Relaxed structures from a DFT study of these cases:
- (ethylcyclopentadienyl)(pyrrolyl)ruthenium adsorbed on β-Si3N4(0001) with 6.0 OH and 6.0 NH per nm²
- the reaction O-H* + Ru(EtCp)(NC4H4) → O-Ru(EtCp)* + pyrrole (Ru(EtCp)(NC4H4) = (ethylcyclopentadienyl)(pyrrolyl)ruthenium) on β-Si3N4(0001) with 6.0 OH and 6.0 NH per nm²
- the reaction N-H* + Ru(EtCp)(NC4H4) → N-Ru(EtCp)* + pyrrole (Ru(EtCp)(NC4H4) = (ethylcyclopentadienyl)(pyrrolyl)ruthenium) on β-Si3N4(0001) with 6.0 OH and 6.0 NH per nm²

They can include metastable forms and reference structures, such as a clean host or a free molecule. Learned potentials proposed many of the starting structures, and made any amorphous part.

A slab (C7H44N60O9RuSi45), relaxed in r2SCAN+rVV10 with the first 60 atoms held:
166
Lattice="13.1581 0 0 -6.5791 11.3953 0 0 0 30" pbc="T T F"
H 10.907 0.976 6
H 6.859 1.361 6
H 1.971 1.461 6
H 4.328 4.775 6
H 0.28 5.159 6
H 8.55 5.26 6
H -2.251 8.573 6
H 6.859 8.958 6
H 1.971 9.058 6
H 4.546 1.866 6.36
H -0.657 2.727 6.36
H 9.268 3.005 6.359
H -2.033 5.664 6.36
H 5.922 6.525 6.36
H 2.69 6.803 6.359
H 4.546 9.463 6.36
H -0.657 10.323 6.36
H -3.89 10.602 6.359
N 8.772 0 7.197
Si 10.487 0.212 7.197
Si 7.731 1.378 7.197
Si 1.52 2.207 7.197
N -0.203 2.392 7.197
N 4.609 2.426 7.197
N 8.752 2.779 7.197
N 2.193 3.798 7.197
Si 3.908 4.011 7.197
Si 1.152 5.177 7.197
Si 8.099 6.006 7.197
N -1.97 6.225 7.197
N 6.376 6.19 7.197
N 2.173 6.577 7.197
N -4.386 7.597 7.197
Si -2.672 7.809 7.197
Si 7.731 8.975 7.197
Si 1.52 9.804 7.197
N -0.203 9.989 7.197
N 4.609 10.023 7.197
N -4.406 10.375 7.197
N 4.386 0 8.649
N 10.985 1.02 8.649
N 1.97 1.372 8.649
N 6.782 1.406 8.649
Si 5.059 1.591 8.649
Si -1.152 2.42 8.649
Si 9.251 3.586 8.649
N -2.193 3.798 8.649
N 4.406 4.818 8.649
N 0.203 5.205 8.649
N 8.549 5.171 8.649
Si -1.52 5.39 8.649
Si 5.427 6.218 8.649
Si 2.672 7.384 8.649
N 4.386 7.597 8.649
N -2.173 8.617 8.649
N 1.97 8.969 8.649
N 6.782 9.003 8.649
Si 5.059 9.188 8.649
Si -1.152 10.017 8.649
Si -3.908 11.183 8.649
Si 10.487 0.202 10.101
Si 7.739 1.39 10.096
Si 1.509 2.211 10.098
N -0.218 2.392 10.099
N 4.616 2.41 10.099
N 8.762 2.791 10.098
N 2.194 3.802 10.119
Si 3.914 3.998 10.099
Si 1.159 5.189 10.101
Si 8.084 6.007 10.099
N -1.965 6.205 10.102
N 6.359 6.199 10.099
N 2.189 6.588 10.098
N -4.386 7.597 10.124
Si -2.664 7.793 10.099
Si 7.74 8.989 10.098
Si 1.503 9.804 10.097
N -0.222 9.99 10.101
N 4.612 10.009 10.1
N -4.392 10.388 10.1
N 2.188 11.393 10.117
N 1.979 1.39 11.541
N 6.798 1.429 11.547
N 4.422 4.794 11.55
N 1.94 8.967 11.547
N 6.798 9.028 11.55
N 10.97 1.004 11.551
Si 5.078 1.587 11.561
Si -1.162 2.396 11.564
Si 9.247 3.602 11.56
N 0.221 5.228 11.554
N 8.518 5.172 11.551
Si -1.499 5.377 11.567
Si 5.415 6.209 11.562
Si 2.666 7.397 11.562
N -2.163 8.588 11.553
Si 5.076 9.193 11.566
Si -1.164 9.998 11.564
Si -3.909 11.206 11.559
N 10.964 3.794 11.656
N 4.386 7.603 11.666
N -2.188 11.392 11.664
N -0.14 2.389 12.922
Si 10.475 0.242 13.035
Si 7.732 1.356 13.01
Si 1.539 2.217 13.011
N 4.574 2.443 12.973
N 8.76 2.732 12.969
Si 3.896 4.022 13.017
Si 1.144 5.143 13.028
Si 8.115 6.015 13.017
N -2.016 6.238 12.97
N 6.411 6.227 12.969
N 2.183 6.521 12.966
Si -2.688 7.814 13.019
Si 7.734 8.961 13.012
Si 1.536 9.809 13.011
N -0.17 10.008 12.975
N 4.57 10.053 12.977
N -4.396 10.333 12.965
N 2.185 11.388 13.14
N 2.204 3.797 13.151
N 8.77 7.598 13.156
H 4.09 1.822 13.623
H 9.54 2.63 13.62
H -2.466 5.613 13.638
H 2.962 6.416 13.617
H 6.108 6.948 13.623
H 4.093 9.43 13.629
H -3.628 10.248 13.629
H -0.469 10.734 13.627
H -0.618 2.615 13.785
H 6.006 1.964 14.2
H 8.454 4.221 14.21
H 5.281 5.21 14.218
H 1.891 7.999 14.17
H -1.31 9.001 14.226
H 6.014 9.592 14.186
H 1.835 0.445 14.25
O 10.922 1.127 14.317
O 6.744 1.338 14.311
O 2.054 1.388 14.324
O 4.369 4.891 14.318
O 0.192 5.156 14.348
O 8.625 5.173 14.319
H -0.543 5.781 14.257
O -2.223 8.682 14.323
O 6.739 8.948 14.31
O 2.059 8.952 14.304
H 1.368 11.22 16.008
Ru 11.207 0.567 16.155
H 3.531 9.391 16.453
H 6.233 9.647 16.533
H 1.203 9.762 16.988
C 4.088 10.139 17.001
C 5.517 10.279 17.037
C 1.13 10.85 17.005
H 0.094 11.116 17.221
C 12.403 0.029 17.839
C 3.513 11.205 17.781
C 8.644 0.062 18.041
H 0.231 0.429 18.013
H 8.487 1.143 18.109
C 11.179 0.588 18.294
H 11.074 1.496 18.869
H 1.831 11.056 19.036

A slab (C7H44N60O9RuSi45), relaxed in r2SCAN+rVV10 with the first 60 atoms held:
166
Lattice="13.1581 0 0 -6.5791 11.3953 0 0 0 30" pbc="T T F"
H 10.907 0.976 6
H 6.859 1.361 6
H 1.971 1.461 6
H 4.328 4.775 6
H 0.28 5.159 6
H 8.55 5.26 6
H -2.251 8.573 6
H 6.859 8.958 6
H 1.971 9.058 6
H 4.546 1.866 6.36
H -0.657 2.727 6.36
H 9.268 3.005 6.359
H -2.033 5.664 6.36
H 5.922 6.525 6.36
H 2.69 6.803 6.359
H 4.546 9.463 6.36
H -0.657 10.323 6.36
H -3.89 10.602 6.359
N 8.772 0 7.197
Si 10.487 0.212 7.197
Si 7.731 1.378 7.197
Si 1.52 2.207 7.197
N -0.203 2.392 7.197
N 4.609 2.426 7.197
N 8.752 2.779 7.197
N 2.193 3.798 7.197
Si 3.908 4.011 7.197
Si 1.152 5.177 7.197
Si 8.099 6.006 7.197
N -1.97 6.225 7.197
N 6.376 6.19 7.197
N 2.173 6.577 7.197
N -4.386 7.597 7.197
Si -2.672 7.809 7.197
Si 7.731 8.975 7.197
Si 1.52 9.804 7.197
N -0.203 9.989 7.197
N 4.609 10.023 7.197
N -4.406 10.375 7.197
N 4.386 0 8.649
N 10.985 1.02 8.649
N 1.97 1.372 8.649
N 6.782 1.406 8.649
Si 5.059 1.591 8.649
Si -1.152 2.42 8.649
Si 9.251 3.586 8.649
N -2.193 3.798 8.649
N 4.406 4.818 8.649
N 0.203 5.205 8.649
N 8.549 5.171 8.649
Si -1.52 5.39 8.649
Si 5.427 6.218 8.649
Si 2.672 7.384 8.649
N 4.386 7.597 8.649
N -2.173 8.617 8.649
N 1.97 8.969 8.649
N 6.782 9.003 8.649
Si 5.059 9.188 8.649
Si -1.152 10.017 8.649
Si -3.908 11.183 8.649
Si 10.487 0.202 10.1
Si 7.738 1.39 10.097
Si 1.51 2.212 10.097
N -0.217 2.394 10.098
N 4.617 2.411 10.1
N 8.76 2.792 10.098
N 2.194 3.802 10.119
Si 3.914 3.998 10.099
Si 1.159 5.19 10.102
Si 8.084 6.007 10.099
N -1.965 6.205 10.102
N 6.358 6.2 10.1
N 2.188 6.589 10.099
N -4.386 7.597 10.124
Si -2.664 7.793 10.099
Si 7.74 8.988 10.099
Si 1.503 9.804 10.097
N -0.222 9.99 10.1
N 4.613 10.008 10.1
N -4.392 10.388 10.1
N 2.188 11.393 10.117
N 10.97 1.005 11.547
N 1.981 1.391 11.54
N 1.941 8.968 11.548
N 6.799 1.428 11.55
Si 5.078 1.587 11.562
Si -1.162 2.398 11.562
Si 9.246 3.603 11.561
N 4.423 4.794 11.55
N 0.221 5.228 11.554
N 8.517 5.173 11.552
Si -1.5 5.377 11.567
Si 5.415 6.209 11.562
Si 2.666 7.398 11.563
N -2.164 8.588 11.552
N 6.799 9.028 11.552
Si 5.077 9.193 11.565
Si -1.166 9.998 11.562
Si -3.91 11.207 11.559
N 10.962 3.794 11.656
N 4.386 7.603 11.667
N -2.188 11.393 11.663
N -0.138 2.393 12.917
Si 10.478 0.244 13.03
Si 7.733 1.354 13.013
Si 1.541 2.219 13.01
N 4.576 2.443 12.975
N 8.759 2.732 12.973
Si 3.898 4.022 13.018
Si 1.144 5.143 13.028
Si 8.114 6.017 13.018
N -2.018 6.238 12.969
N 6.411 6.229 12.97
N 2.182 6.524 12.967
Si -2.689 7.815 13.019
Si 7.733 8.964 13.016
Si 1.535 9.812 13.008
N -0.17 10.013 12.971
N 4.57 10.054 12.973
N -4.397 10.335 12.965
N 2.19 11.388 13.143
N 2.206 3.798 13.151
N 8.769 7.6 13.158
H 4.091 1.823 13.624
H 9.542 2.629 13.619
H -2.467 5.613 13.638
H 2.959 6.42 13.619
H 6.107 6.95 13.624
H 4.1 9.432 13.629
H -3.628 10.251 13.63
H -0.47 10.74 13.621
H -0.621 2.596 13.783
H 1.836 0.446 14.248
H 6.012 1.95 14.22
H 8.455 4.22 14.205
H 5.283 5.211 14.218
H 1.869 8.002 14.176
H -1.308 9.002 14.221
H 6.027 9.601 14.218
O 10.945 1.138 14.299
O 6.748 1.32 14.319
O 2.052 1.39 14.324
O 4.37 4.891 14.319
O 0.194 5.157 14.35
O 8.623 5.172 14.319
H -0.541 5.783 14.261
O -2.221 8.683 14.321
O 2.039 8.954 14.309
O 6.746 8.951 14.322
Ru 11.146 0.523 16.13
H 3.58 9.28 16.152
H 1.404 10.819 16.39
H 8.291 1.905 16.766
H 6.203 9.678 16.765
C 3.986 10.041 16.803
C 5.366 10.251 17.137
H 6.746 1.323 17.375
C 1.722 11.218 17.357
C 7.825 1.261 17.515
C 3.202 11.056 17.462
C 5.439 11.375 18.015
H 1.254 10.585 18.121
C 10.7 0.473 18.213
H -0.234 0.421 18.401
H 8.06 1.657 18.504
H 10.442 1.359 18.772

A slab (C11H49N61O9RuSi45), relaxed in r2SCAN+rVV10 with the first 60 atoms held:
176
Lattice="13.1581 0 0 -6.5791 11.3953 0 0 0 30" pbc="T T F"
H 10.907 0.976 6
H 6.859 1.361 6
H 1.971 1.461 6
H 4.328 4.775 6
H 0.28 5.159 6
H 8.55 5.26 6
H -2.251 8.573 6
H 6.859 8.958 6
H 1.971 9.058 6
H 4.546 1.866 6.36
H -0.657 2.727 6.36
H 9.269 3.005 6.359
H -2.033 5.664 6.36
H 5.922 6.525 6.36
H 2.689 6.803 6.359
H 4.546 9.463 6.36
H -0.657 10.323 6.36
H -3.89 10.602 6.359
N 8.772 0 7.197
Si 10.487 0.212 7.197
Si 7.731 1.379 7.197
Si 1.52 2.207 7.197
N -0.203 2.392 7.197
N 4.609 2.426 7.197
N 8.752 2.779 7.197
N 2.193 3.798 7.197
Si 3.908 4.011 7.197
Si 1.152 5.177 7.197
Si 8.099 6.006 7.197
N -1.97 6.225 7.197
N 6.376 6.191 7.197
N 2.173 6.577 7.197
N -4.386 7.597 7.197
Si -2.672 7.809 7.197
Si 7.731 8.975 7.197
Si 1.52 9.804 7.197
N -0.203 9.989 7.197
N 4.609 10.023 7.197
N -4.406 10.375 7.197
N 4.386 0 8.649
N 10.985 1.02 8.649
N 1.97 1.372 8.649
N 6.783 1.406 8.649
Si 5.059 1.591 8.649
Si -1.152 2.42 8.649
Si 9.251 3.586 8.649
N -2.193 3.799 8.649
N 4.406 4.818 8.649
N 0.203 5.205 8.649
N 8.549 5.171 8.649
Si -1.52 5.389 8.649
Si 5.427 6.218 8.649
Si 2.672 7.384 8.649
N 4.386 7.597 8.649
N -2.173 8.617 8.649
N 1.97 8.969 8.649
N 6.782 9.003 8.649
Si 5.059 9.188 8.649
Si -1.152 10.017 8.649
Si -3.908 11.183 8.649
Si 10.488 0.201 10.094
Si 7.738 1.39 10.098
Si 1.504 2.209 10.098
N -0.221 2.397 10.1
N 4.609 2.407 10.099
N 8.762 2.792 10.099
N 2.193 3.799 10.123
Si 3.913 3.998 10.098
Si 1.162 5.192 10.1
Si 8.085 6.007 10.096
N -1.962 6.207 10.101
N 6.359 6.194 10.098
N 2.189 6.591 10.103
N -4.382 7.594 10.112
Si -2.664 7.794 10.096
Si 7.741 8.982 10.098
Si 1.504 9.805 10.1
N -0.222 9.995 10.1
N 4.617 10.011 10.099
N -4.394 10.386 10.101
N 2.189 11.394 10.116
N 10.965 1.018 11.535
N 6.792 1.431 11.547
N 4.418 4.794 11.549
N 8.521 5.173 11.547
N -2.159 8.59 11.548
N 6.805 9.005 11.546
N 1.944 1.375 11.55
Si 5.072 1.582 11.56
Si -1.17 2.406 11.561
Si 9.243 3.604 11.561
N 0.224 5.23 11.553
Si -1.497 5.386 11.565
Si 5.415 6.21 11.561
Si 2.672 7.409 11.567
N 1.941 8.973 11.553
Si 5.087 9.198 11.567
Si -1.161 10 11.565
Si -3.921 11.196 11.568
N -2.194 3.802 11.664
N 4.391 7.604 11.664
N -2.198 11.389 11.669
N 4.584 10.093 12.93
Si 10.458 0.238 13.003
Si 7.72 1.367 13.015
Si 1.531 2.219 13.014
N -0.166 2.416 12.958
N 4.559 2.438 12.967
N 8.746 2.744 12.972
Si 3.891 4.018 13.012
Si 1.155 5.16 13.021
Si 8.116 6.018 13.009
N -2.003 6.242 12.975
N 6.411 6.218 12.97
N 2.185 6.533 12.972
Si -2.687 7.816 13.009
Si 7.715 8.95 13.025
Si 1.55 9.817 13.023
N -0.162 10.012 12.972
N -4.415 10.333 12.987
N 8.76 0.012 13.142
N -4.379 7.593 13.12
N 2.194 3.798 13.156
H 4.083 1.817 13.621
H 9.522 2.64 13.627
H -2.477 5.62 13.63
H 2.956 6.447 13.634
H 6.112 6.947 13.62
H -3.628 10.215 13.626
H -0.466 10.732 13.628
H -0.503 3.08 13.653
H 4.488 9.515 13.756
H 1.87 0.417 14.173
H 6 1.964 14.221
H 8.452 4.241 14.238
H 5.278 5.209 14.205
H -0.556 5.764 14.235
H -1.32 9.008 14.226
O 10.864 1.131 14.312
O 6.735 1.336 14.318
O 2.045 1.367 14.313
O 4.369 4.876 14.316
O 0.178 5.134 14.329
O 8.633 5.193 14.323
H 1.874 8.046 14.265
O -2.234 8.689 14.315
O 6.736 8.838 14.305
O 2.048 8.997 14.346
H 11.815 1.288 14.38
H 6.51 9.636 14.875
H 5.487 6.958 15.811
N 6.037 10.752 16.018
H 4.011 10.02 16.087
H 3.218 6.166 16.413
H 8.012 7.65 16.501
C 4.803 10.534 16.614
H 1.198 0.443 16.664
C 5.281 6.633 16.835
C 0.207 0.101 16.92
H 5.575 5.577 16.884
C 3.792 6.755 17.129
H 3.465 7.795 17.073
C 7.512 7.821 17.444
C 6.169 7.42 17.746
Ru 6.316 9.589 17.823
C 4.756 11.149 17.892
C 12.603 0.371 18.088
H 3.552 6.381 18.127
C 8.052 8.507 18.57
H -4.117 8.933 18.64
H 3.915 11.159 18.566
H -0.234 0.942 18.943
C 5.886 7.876 19.074
H 4.953 7.747 19.602
C 7.041 8.553 19.579
H 7.134 9.008 20.553
